Relaxed point defects in Nb3AlC2 (P63/mmc)

Each is one defect in a periodic cell, named by the atoms that it adds and removes. Nearby atoms may have rearranged, and its site needn't be the most stable one. Unless it was free, the lattice is the bulk crystal's, which may come from another functional.

One interstitial Co atom (Al18C36CoNb54, net moment 0.7 μB), relaxed in r2SCAN with the lattice free:
109
Lattice="4.6813 8.1082 0 4.6813 -8.1082 0 0 0 -19.1986" pbc="T T T"
Nb 3.126 -5.389 -19.176
Nb 6.243 0.009 -19.176
Nb 4.678 2.719 -19.176
C 4.685 -4.49 -17.873
C 3.122 -1.788 -17.883
C 6.243 -1.791 -17.873
C 1.562 0.915 -17.883
C 4.678 0.912 -17.868
C 7.807 0.912 -17.868
C 3.119 3.619 -17.873
C 6.243 3.622 -17.868
C 4.682 6.32 -17.883
Nb 4.685 -6.294 -16.638
Nb 3.123 -3.587 -16.638
Nb 6.243 -3.59 -16.644
Nb 1.562 -0.887 -16.645
Nb 4.68 -0.889 -16.638
Nb 7.806 -0.889 -16.638
Nb 3.119 1.814 -16.638
Nb 6.243 1.815 -16.632
Nb 4.682 4.521 -16.638
Al 4.686 -8.097 -14.404
Al 3.127 -5.389 -14.404
Al 6.243 -5.388 -14.404
Al 1.562 -2.684 -14.404
Al 4.686 -2.691 -14.404
Al 7.8 -2.691 -14.404
Al 3.118 0.011 -14.404
Al 6.243 0.008 -14.404
Al 4.677 2.719 -14.404
Nb 4.685 -6.294 -12.17
Nb 3.123 -3.587 -12.17
Nb 6.243 -3.59 -12.163
Nb 1.562 -0.887 -12.163
Nb 4.68 -0.889 -12.17
Nb 7.806 -0.889 -12.17
Nb 3.119 1.814 -12.17
Nb 6.243 1.815 -12.176
Nb 4.682 4.521 -12.17
C 4.685 -4.49 -10.935
C 3.122 -1.788 -10.925
C 6.243 -1.791 -10.935
C 1.562 0.915 -10.925
C 4.678 0.912 -10.94
C 7.807 0.912 -10.94
C 3.119 3.619 -10.935
C 6.243 3.622 -10.94
C 4.682 6.32 -10.925
Nb 4.684 -8.096 -9.602
Nb 3.126 -5.389 -9.632
Nb 6.243 -5.394 -9.603
Nb 1.562 -2.687 -9.602
Nb 4.68 -2.688 -9.603
Nb 7.805 -2.688 -9.603
Nb 3.12 0.012 -9.602
Nb 6.243 0.009 -9.632
Nb 4.678 2.719 -9.632
C 4.689 -6.293 -8.287
C 3.125 -3.584 -8.287
C 6.243 -3.59 -8.267
C 1.562 -0.887 -8.28
C 4.679 -0.893 -8.287
C 7.807 -0.893 -8.287
C 3.115 1.815 -8.287
C 6.243 1.815 -8.335
C 4.679 4.524 -8.287
Nb 4.708 0.93 -7.104
Nb 7.777 0.93 -7.104
Nb 6.243 3.587 -7.104
Nb 4.673 -4.496 -7.039
Nb 3.103 -1.777 -7.013
Nb 6.243 -1.778 -7.039
Nb 1.562 0.893 -7.013
Nb 3.131 3.612 -7.039
Nb 4.701 6.331 -7.013
Al 6.243 -5.358 -4.805
Al 4.712 -2.706 -4.805
Al 7.774 -2.706 -4.805
Co 1.562 -0.887 -4.805
Al 6.243 0.04 -4.805
Al 3.467 0.213 -4.805
Al 9.018 0.213 -4.805
Al 4.705 2.703 -4.805
Al 7.781 2.703 -4.805
Al 6.243 5.02 -4.805
Nb 4.673 -4.496 -2.57
Nb 3.103 -1.777 -2.597
Nb 6.243 -1.778 -2.57
Nb 1.562 0.893 -2.597
Nb 3.131 3.612 -2.57
Nb 4.701 6.331 -2.597
Nb 4.708 0.93 -2.505
Nb 7.777 0.93 -2.505
Nb 6.243 3.587 -2.505
C 4.689 -6.293 -1.322
C 3.125 -3.584 -1.322
C 6.243 -3.59 -1.342
C 1.562 -0.887 -1.329
C 4.679 -0.893 -1.322
C 7.807 -0.893 -1.322
C 3.115 1.815 -1.322
C 6.243 1.815 -1.275
C 4.679 4.524 -1.322
Nb 4.684 -8.096 -0.007
Nb 6.243 -5.394 -0.006
Nb 1.562 -2.687 -0.007
Nb 4.68 -2.688 -0.006
Nb 7.805 -2.688 -0.006
Nb 3.12 0.012 -0.007
